Relaxed surfaces of CaSe2Tl2 (R-3m)

Miller indices refer to the conventional cell with roughly a = 4.2 Å, c = 29.0 Å. A slab's termination, or an adsorbate's site, needn't be the most stable one. Unless it was free, the lattice is the bulk crystal's, which may come from another functional.

A (0001) slab (2 Ca, 4 Se and 4 Tl atoms), relaxed in r2SCAN+rVV10:
10
Lattice="4.2488 0 0 -2.1244 3.6795 0 0 0 31.3496" pbc="T T F"
Tl 0 0 7.494
Se 2.124 1.227 9.279
Ca 0 2.453 10.942
Se 0 0 12.608
Tl 2.124 1.227 14.363
Tl 0 2.453 16.986
Se 0 0 18.741
Ca 2.124 1.227 20.408
Se 0 2.453 22.071
Tl 0 0 23.855
